Relaxed structures: amorphous Zn36Sn31In20W13 oxide

A learned potential made each cell by melting and quenching, and DFT then relaxed it at 0 K.

A cell of the glass, with its volume free (In8O65Sn12W5Zn14), relaxed in r2SCAN+rVV10:
104
Lattice="11.0037 0 0 0 11.0037 0 0 0 11.0037" pbc="T T T"
O 6.894 5.303 0.016
O 1.965 6.55 0.086
In 7.763 1.521 0.435
O 3.636 3.552 0.451
Sn 5.223 10.023 0.548
O 1.647 1.721 0.567
O 6.298 8.187 0.629
W 2.092 8.275 0.575
O 1.357 10.04 0.63
O 9.14 3.827 0.96
O 6.386 2.917 1.216
O 3.744 8.595 1.177
O 4.055 0.659 1.254
O 8.97 9.271 1.588
In 1.893 3.661 1.685
Sn 7.35 4.68 1.89
O 0.943 7.838 2.034
Sn 2.098 0.462 2.143
O 8.611 1.397 2.27
Zn 4.868 2.308 2.284
O 5.347 5.113 2.281
O 6.211 10.118 2.309
O 8.128 6.483 2.37
Sn 7.328 8.344 2.384
O 2.663 5.569 2.472
Zn 9.583 10.802 2.605
O 0.265 0.927 2.789
Zn 9.97 2.71 2.753
O 0.301 4.184 2.903
O 2.826 2.257 2.99
Zn 0.639 6.124 2.995
O 2.306 9.884 3.299
W 4.171 6.049 3.392
O 5.725 7.295 3.487
Zn 0.361 8.878 3.596
O 8.089 4.116 3.712
Zn 6.061 0.005 4.027
O 5.308 1.788 4.094
O 10.27 7.002 4.157
Zn 8.562 6.046 4.271
O 3.392 7.431 4.324
O 7.641 8.792 4.35
O 10.135 10.209 4.45
O 4.262 4.813 4.696
O 10.151 2.457 4.81
Zn 0.266 0.783 4.899
Zn 0.423 3.88 4.924
In 3.455 1.947 4.976
O 7.653 0.474 5.076
In 7.999 2.506 5.096
O 4.929 9.728 5.066
O 1.278 5.615 5.237
Sn 2.933 9.462 5.196
Sn 5.969 8.003 5.396
O 1.165 8.595 5.433
O 2.13 0.392 5.533
O 7.37 6.442 5.779
Sn 8.642 9.892 5.781
O 2.014 3.198 5.945
Sn 0.1 7.056 6.005
O 6.463 3.289 6.369
In 2.978 5.123 6.366
O 4.748 6.852 6.638
O 9.723 8.458 6.75
Zn 6.087 5.259 6.804
O 7.085 8.872 6.891
O 9.925 5.855 7.025
O 3.916 1.629 7.09
O 10.893 0.926 7.233
O 8.706 2.452 7.181
O 3.298 9.124 7.193
O 4.494 4.222 7.509
In 1.616 2.045 7.637
Sn 8.447 7.107 7.603
O 6.315 0.958 7.745
W 5.384 2.503 7.681
O 8.63 10.781 7.753
O 2.234 6.203 8.013
W 9.457 1.348 8.307
Sn 3.764 7.522 8.348
O 7.007 5.99 8.377
In 6.625 10.095 8.561
Zn 2.984 10.219 8.673
O 10.839 2.72 9.001
O 2.616 3.155 9.07
O 1.95 0.666 9.177
O 5.34 8.542 9.183
O 8.119 8.187 9.414
O 5.319 2.646 9.538
O 9.542 5.375 9.585
O 2.461 8.593 9.718
O 8.599 2.509 9.782
In 2.559 5.037 9.817
O 4.482 6.116 9.754
O 4.413 10.957 9.853
Sn 6.431 6.976 10.039
O 9.719 0.206 10.078
W 10.01 3.905 10.314
Sn 3.388 1.743 10.373
Zn 0.526 0.427 10.497
O 6.99 10.738 10.607
Zn 8.793 9.54 10.688
Zn 5.364 4.188 10.796
O 0.679 4.281 10.963

A cell of the glass, with its volume free (In8O65Sn12W5Zn14), relaxed in r2SCAN+rVV10:
104
Lattice="10.884 0 0 0 10.884 0 0 0 10.884" pbc="T T T"
O 6.366 6.858 0.041
Sn 6.352 8.829 0.06
O 7.853 1.769 0.183
O 1.41 7.963 0.411
Zn 3.948 3.934 0.529
In 8.449 6.459 0.63
O 10.163 10.392 0.742
O 2.91 2.337 0.894
W 0.935 6.15 0.918
W 6.302 1.398 1.112
O 8.176 8.46 1.064
In 10.137 1.445 1.331
O 2.429 10.804 1.301
O 4.375 8.529 1.419
O 6.482 10.436 1.353
O 5.657 3.167 1.474
O 4.412 5.42 1.682
Zn 7.816 3.753 1.798
Sn 2.316 8.958 1.96
O 10.366 7.214 2.136
O 4.663 0.849 2.339
O 0.639 5.036 2.329
Sn 9.575 9.132 2.346
O 9.417 2.962 2.439
O 7.983 5.531 2.385
O 2.332 6.913 2.356
W 2.939 1.574 2.631
O 7.18 1.81 2.727
O 0.952 1.753 2.759
W 4.276 6.777 2.802
Zn 5.253 9.715 2.919
O 5.998 7.376 3.04
O 0.664 9.351 3.1
O 9.379 0.146 3.309
Zn 0.044 3.46 3.388
O 3.466 3.048 3.519
Zn 5.365 3.496 3.518
O 3.546 8.71 3.716
O 2.698 0.395 4.046
In 10.863 6.373 4.034
O 8.591 8.245 4.022
Sn 7.501 6.323 4.119
In 0.464 0.183 4.316
O 6.499 10.196 4.317
Sn 7.735 0.951 4.385
O 4.114 5.982 4.368
O 6.577 4.509 4.615
O 5.887 1.894 5.014
O 0.526 4.333 5.005
O 9.163 5.7 5.041
O 1.3 7.131 5.342
Sn 2.541 8.748 5.464
Zn 4.467 0.759 5.69
O 8.435 2.527 5.7
O 6.617 7.209 5.716
Sn 7.499 9.03 5.673
Zn 1.725 3.178 5.817
O 0.33 1.603 5.873
O 8.614 10.797 5.91
O 0.971 9.856 5.983
Sn 6.591 3.311 6.333
Zn 9.839 4.398 6.277
Zn 4.958 6.266 6.282
O 3.03 1.972 6.444
O 3.624 10.162 6.536
O 4.885 4.312 6.733
O 3.491 7.516 6.682
O 9.027 8.265 6.814
Sn 9.587 1.33 7.04
Zn 1.757 6.202 6.986
O 6.302 9.759 7.142
In 1.767 0.357 7.41
O 10.555 5.935 7.536
O 2.11 4.288 7.638
O 5.469 1.793 7.708
Zn 4.647 8.75 7.794
O 10.072 3.254 7.908
Sn 3.849 3.105 7.974
O 7.433 4.113 8.011
W 9.621 7.318 8.172
O 5.207 6.811 8.329
O 10.653 0.369 8.396
O 8.056 1.431 8.419
Sn 6.398 0.201 8.66
O 1.903 6.776 8.841
O 2.485 2.036 9.078
Zn 3.586 6.117 9.089
O 8.226 6.726 9.071
O 2.345 10.158 9.085
O 10.48 8.509 9.201
In 0.979 3.58 9.305
In 6.394 5.466 9.317
Zn 1.602 8.515 9.424
Sn 8.626 3.094 9.464
O 4.468 4.335 9.559
O 5.028 9.729 9.587
O 7.668 9.896 9.69
Zn 9.612 10.267 9.764
In 3.278 0.523 10.393
O 5.299 1.283 10.401
O 10.371 2.766 10.495
O 7.817 4.461 10.684
O 10.382 5.977 10.702
O 1.959 4.947 10.87

A cell of the glass, with its volume free (In8O65Sn12W5Zn14), relaxed in r2SCAN+rVV10:
104
Lattice="11.1687 0 0 0 11.1687 0 0 0 11.1687" pbc="T T T"
O 4.029 1.06 0.043
O 9.952 1.905 0.137
Zn 10.701 0.022 0.176
O 3.537 3.621 0.232
O 3.058 9.333 0.3
O 8.495 6.303 0.452
Zn 6.697 6.699 0.692
Sn 7.846 9.803 0.652
Zn 3.29 5.446 0.82
Zn 7.666 2.095 0.884
O 4.787 6.836 1.024
O 5.711 2.73 1.077
O 0.213 7.404 1.188
O 7.451 0.275 1.725
Sn 3.816 2.147 1.714
Zn 10.433 2.968 1.652
In 1.628 8.826 1.741
O 0.755 10.688 1.676
O 8.488 3.44 2.113
Zn 8.535 5.359 2.127
O 0.581 4.27 2.272
O 2.51 6.582 2.252
O 1.909 1.944 2.449
O 8.51 9.006 2.422
Sn 0.518 6.253 2.77
O 10.037 1.427 2.943
O 6.866 6.298 2.931
Sn 4.349 7.615 2.87
O 3.769 3.691 3.143
Zn 6.059 10.92 3.144
O 3.18 9.189 3.164
Zn 8.978 10.83 3.186
O 4.648 1.069 3.255
Sn 0.686 0.597 3.388
O 9.784 6.087 3.45
O 5.924 8.931 3.435
Sn 1.807 3.546 3.776
Sn 7.671 7.892 3.876
O 0.706 8.051 3.876
In 8.338 2.509 3.978
O 10.627 10.347 4.135
O 7.585 0.548 4.279
O 6.392 3.449 4.44
O 4.32 6.418 4.394
Sn 4.644 2.506 4.698
O 1.223 5.304 4.657
O 0.499 2.374 4.802
O 2.002 0.255 4.881
In 6.05 5.413 4.939
Zn 2.99 9.724 5.012
Zn 10.363 5.268 5.215
W 10.736 8.746 5.155
O 8.848 8.964 5.151
O 9.144 3.777 5.425
O 2.858 2.973 5.512
O 7.45 6.782 5.581
In 2.823 5.972 5.932
O 10.438 7.065 5.922
Zn 7.219 0.421 6.076
O 5.423 1.412 6.103
O 2.574 7.977 6.218
W 1.277 1.576 6.432
O 0.404 9.372 6.547
O 4.183 9.96 6.539
O 4.621 5.14 6.595
O 11.088 0.547 6.664
O 8.262 1.872 6.932
W 8.633 3.707 7.303
In 8.802 7.139 7.286
O 2.633 0.862 7.443
O 7.039 4.405 7.498
O 9.707 5.187 7.472
Sn 4.637 0.451 7.628
O 0.727 2.777 7.736
O 6.627 10.921 7.74
O 1.689 5.619 7.762
Sn 3.092 8.887 7.896
O 9.094 9 8.145
In 5.461 5.926 8.272
Zn 10.803 9.97 8.339
O 7.061 7.173 8.451
O 4.648 2.14 8.845
In 8.118 1.058 8.949
O 9.231 3.082 8.938
O 4.245 7.577 8.895
In 7.12 9.183 8.902
O 1.583 9.678 9.002
O 10.119 0.465 9.113
O 4.197 10.327 9.14
W 0.979 5.697 9.393
Sn 11.039 2.246 9.549
O 10.843 6.91 9.467
O 5.399 4.688 9.948
O 0.437 4.126 10.118
O 6.922 2.367 10.182
O 7.343 10.815 10.192
Sn 2.692 10.94 10.341
W 5.154 2.951 10.387
O 1.209 1.041 10.48
O 2.281 6.23 10.459
Zn 4.473 8.245 10.731
O 6.487 8.524 11.024
Zn 9.89 7.549 11.148
O 9.692 9.514 11.129

A cell of the glass, with its volume free (In8O65Sn12W5Zn14), relaxed in r2SCAN+rVV10:
104
Lattice="11.0245 0 0 0 11.0245 0 0 0 11.0245" pbc="T T T"
Sn 9.047 0.875 0.128
O 4.166 9.871 0.2
Zn 2.493 10.912 0.204
O 10.778 2.063 0.306
W 9.744 6.48 0.264
O 0.945 9.855 0.331
O 7.12 10.865 0.32
Zn 4.306 7.967 0.627
Zn 3.967 3.059 0.71
Sn 7.776 8.965 0.82
Sn 5.224 0.435 0.894
O 5.929 2.394 0.907
O 1.982 3.216 0.891
O 8.001 6.742 0.935
O 5.079 5.885 1.039
O 10.427 5.188 1.324
O 9.36 10.342 1.328
O 3.375 1.162 1.371
O 8.578 2.341 1.433
O 2.415 5.785 1.564
O 10.174 7.784 1.958
Zn 9.938 3.398 2.226
Sn 0.081 9.714 2.193
O 4.246 3.752 2.509
W 4.048 5.513 2.544
O 4.091 7.729 2.621
O 7.081 9.03 2.702
Zn 1.723 1.996 2.751
O 5.654 0.558 2.905
In 7.196 2.203 2.88
Zn 1.017 5.351 2.894
O 1.749 8.791 2.932
O 0.364 0.546 3.015
O 0.475 3.479 3.272
Zn 6.106 7.516 3.531
O 5.356 5.74 3.9
O 7.825 6.627 3.896
Sn 9.578 7.487 3.936
O 8.77 3.705 3.976
O 2.764 5.592 3.998
O 10.149 9.428 3.963
W 3.131 8.696 4.116
O 8.039 0.689 4.163
Sn 6.557 10.288 4.247
Zn 4.576 1.68 4.302
O 2.833 2.214 4.309
O 10.962 6.137 4.37
O 6.192 2.89 4.593
In 7.126 4.836 4.637
O 5.034 8.906 4.553
In 10.015 0.316 4.732
O 3.003 10.374 4.698
Zn 10.488 4.231 4.909
O 5.581 0.444 5.635
O 2.54 7.822 5.573
O 7.292 9.122 5.717
O 9.452 7.936 5.9
In 1.828 2.052 6.039
In 2.685 5.299 5.99
O 0.992 3.968 6.125
O 11.02 1.14 6.321
In 7.127 1.835 6.267
Zn 4.15 10.383 6.444
O 6.737 4.948 6.675
O 8.568 0.326 6.782
In 0.093 7.473 6.925
O 3.042 0.808 7.2
O 8.658 3.122 7.22
O 3.505 3.593 7.159
O 10.04 5.596 7.241
O 4.255 6.251 7.282
W 8.105 8.786 7.314
O 1.651 6.284 7.574
O 5.845 2.559 7.845
Sn 5.136 4.588 7.916
O 7.661 7.15 7.903
O 4.308 9.205 7.941
Sn 9.722 1.452 7.976
Zn 0.466 4.546 7.96
Sn 8.304 5.103 7.987
O 9.832 8.937 8.025
Sn 3.064 7.696 8.201
O 1.328 8.803 8.324
Sn 3.934 1.893 8.542
O 7.157 9.747 8.46
O 0.113 2.687 8.684
O 6.67 4.857 9.353
O 10.168 0.083 9.546
Zn 5.461 9.702 9.464
O 8.386 1.936 9.596
Sn 10.928 9.204 9.732
O 5.148 0.798 9.754
O 2.267 1.473 9.815
O 4.357 3.513 9.765
O 1.28 4.538 9.81
In 6.516 2.654 9.944
O 9.211 5.45 9.888
O 3.391 7.159 10.078
W 1.1 2.784 10.403
O 0.289 7.189 10.493
O 9.214 8.376 10.544
Zn 6.47 6.281 10.736
Zn 1.953 6.103 10.761
O 6.182 8.235 10.759

A cell of the glass, with its volume free (In6O61Sn12W5Zn13), relaxed in r2SCAN+rVV10:
97
Lattice="10.6671 0 0 0 10.6671 0 0 0 10.6671" pbc="T T T"
O 6.279 4.703 0.054
O 7.334 8.287 0.177
O 4.807 10.589 0.205
O 9.27 5.742 0.564
O 4.083 2.394 0.964
W 8.807 7.417 0.975
O 4.33 8.096 1.069
O 8.406 2.627 1.197
O 1.457 6.508 1.245
In 1.94 2.903 1.384
In 4.826 4.351 1.421
O 1.425 9.84 1.364
Zn 6.071 8.195 1.771
Sn 2.462 8.169 1.938
O 7.332 6.776 2.078
In 4.426 0.51 2.161
O 0.092 3.215 2.489
O 3.015 4.378 2.476
O 9.529 8.082 2.466
O 9.984 0.596 2.624
W 9.197 2.244 2.728
O 2.211 1.483 2.92
O 5.913 9.599 3.05
O 5.965 4.501 3.166
O 3.22 9.77 3.196
Sn 1.169 10.509 3.307
O 3.495 7.086 3.369
O 8.705 4.02 3.618
Zn 7.562 5.617 3.567
O 7.584 1.619 3.713
O 1.063 8.536 3.672
O 4.845 1.535 3.894
Sn 2.42 5.527 3.982
O 0.388 5.968 4.027
Zn 7.249 10.381 4.172
Sn 6.125 2.941 4.351
Zn 3.003 2.271 4.502
Sn 10.083 7.796 4.502
In 4.517 8.74 4.547
Sn 10.43 4.085 4.655
O 9.962 2.112 4.803
O 1.714 3.785 4.811
O 8.352 6.806 5
O 8.956 9.643 4.952
O 4.352 3.641 5.393
O 0.878 10.573 5.434
O 6.99 4.1 5.757
O 5.481 7.179 5.784
O 6.147 9.824 5.781
Zn 5.265 5.321 5.923
O 2.767 6.067 5.883
Zn 7.247 8.202 6.018
Sn 9.748 0.587 6.063
O 3.245 8.971 6.203
O 3.06 1.383 6.29
O 10.138 4.872 6.464
O 0.208 7.628 6.454
Zn 8.477 5.76 6.882
O 8.28 1.574 7.142
Sn 1.172 5.828 7.086
Zn 3.904 7.386 7.133
Sn 2.173 10.414 7.072
Zn 5.295 0.045 7.216
Sn 3.639 3.084 7.282
O 1.712 3.916 7.631
O 0.533 1.417 7.687
In 6.827 3.271 7.672
O 8.304 7.63 7.69
O 9.279 10.099 7.707
O 4.921 4.594 7.786
O 5.272 1.89 7.865
Sn 10.19 8.261 8.298
O 7.648 4.994 8.436
O 2.715 6.408 8.394
O 3.757 10.295 8.443
O 1.052 9.576 8.55
O 5.158 7.636 8.82
O 6.741 10.172 8.79
W 8.166 0.603 8.864
O 0.327 6.394 8.898
O 2.887 2.357 9.014
W 0.901 2.681 8.959
Zn 7.012 8.166 8.971
O 9.94 3.373 9.173
Zn 5.347 5.674 9.342
O 7.445 2.178 9.462
Zn 4.405 1.492 9.825
Sn 4.072 8.963 9.934
O 9.256 0.251 10.2
W 1.988 6.088 10.175
In 8.245 4.14 10.311
O 1.427 4.29 10.348
O 2.317 8.061 10.287
O 9.853 8.329 10.331
Zn 0.483 10.251 10.438
O 0.997 1.651 10.506
O 3.7 5.599 10.581

A cell of the glass, with its volume free (In8O63Sn11W5Zn14), relaxed in r2SCAN+rVV10:
101
Lattice="10.8239 0 0 0 10.8239 0 0 0 10.8239" pbc="T T T"
O 8.897 2.46 0.131
O 6.912 10.478 0.125
O 3.623 10.011 0.201
Zn 10.567 3.617 0.405
Sn 3.692 4.328 0.714
Zn 1.95 6.993 1.067
O 3.839 2.344 1.233
O 7.511 5.134 1.182
W 8.916 6.739 1.174
O 10.347 5.424 1.29
Zn 5.47 7.204 1.304
O 6.594 2.173 1.429
O 3.821 6.213 1.433
O 7.392 7.783 1.434
O 1.611 8.868 1.514
O 9.963 8.111 1.623
O 9.146 0.156 1.869
In 6.725 9.8 1.987
O 0.194 2.776 2.066
O 1.744 0.398 2.213
O 4.978 0.37 2.413
O 2.447 4.204 2.441
In 3.348 9.817 2.48
In 10.761 9.868 2.529
Zn 9.32 1.987 2.6
O 5.007 8.63 2.618
O 5.382 4.061 2.679
W 5.382 2.108 2.796
Sn 1.973 2.274 2.828
Zn 0.556 5.136 2.912
O 8.238 3.49 3.059
O 8.606 6.181 3.171
W 7.262 4.977 3.283
O 1.886 6.698 3.27
O 5.862 6.359 3.375
In 3.814 5.649 3.495
O 3.78 2.275 3.898
O 7.289 9.768 3.942
O 6.434 1.838 4.21
Zn 6.147 8.1 4.334
O 9.36 1.33 4.475
Zn 1.622 8.111 4.533
O 0.286 9.577 4.516
O 1.324 1.908 4.722
O 0.348 4.475 4.674
O 2.913 9.758 4.786
O 6.927 4.636 5.035
Sn 7.675 0.494 5.134
O 3.615 4.911 5.441
O 7.825 7.387 5.386
In 10.237 2.884 5.589
Sn 1.308 0.123 5.695
Zn 1.625 5.281 5.745
O 4.976 8.075 5.868
In 3.545 2.763 5.953
O 1.91 7.109 6.16
O 6.038 10.76 6.295
O 8.763 10.038 6.391
Sn 4.201 9.838 6.522
O 3.069 0.791 6.621
O 7.753 1.972 6.683
Zn 4.424 6.417 6.651
W 8.511 8.256 6.731
O 9.186 4.313 6.763
Sn 7.204 3.962 6.88
O 0.1 1.411 6.977
O 5.342 2.824 7.117
O 10.081 7.59 7.189
O 2.016 3.613 7.325
O 0.791 9.805 7.326
O 5.934 5.439 7.592
Sn 1.357 7.951 7.856
Sn 6.488 1.006 8.018
O 3.303 8.75 7.964
Zn 10.002 10.794 7.983
O 7.401 8.077 8.107
O 3.281 5.842 8.245
O 0.623 5.921 8.404
Zn 1.198 1.97 8.464
Zn 9.737 4.771 8.567
O 4.926 10.732 8.626
Zn 4.912 3.943 8.685
O 8.28 0.433 8.762
W 1.987 4.781 8.885
O 7.819 4.376 9.046
In 6.817 6.402 9.309
O 0.342 3.576 9.388
Zn 4.553 8.984 9.532
O 5.996 2.186 9.62
O 3.237 3.391 9.646
O 2.112 0.899 9.703
O 1.385 8.138 9.826
O 10.48 10.524 10.089
O 8.82 6.638 10.183
O 5.414 7.503 10.216
In 4.139 1.148 10.27
O 5.437 4.626 10.485
Sn 1.588 9.984 10.54
Sn 8.706 0.426 10.72
O 2.012 5.315 10.705
Sn 7.148 3.492 10.806
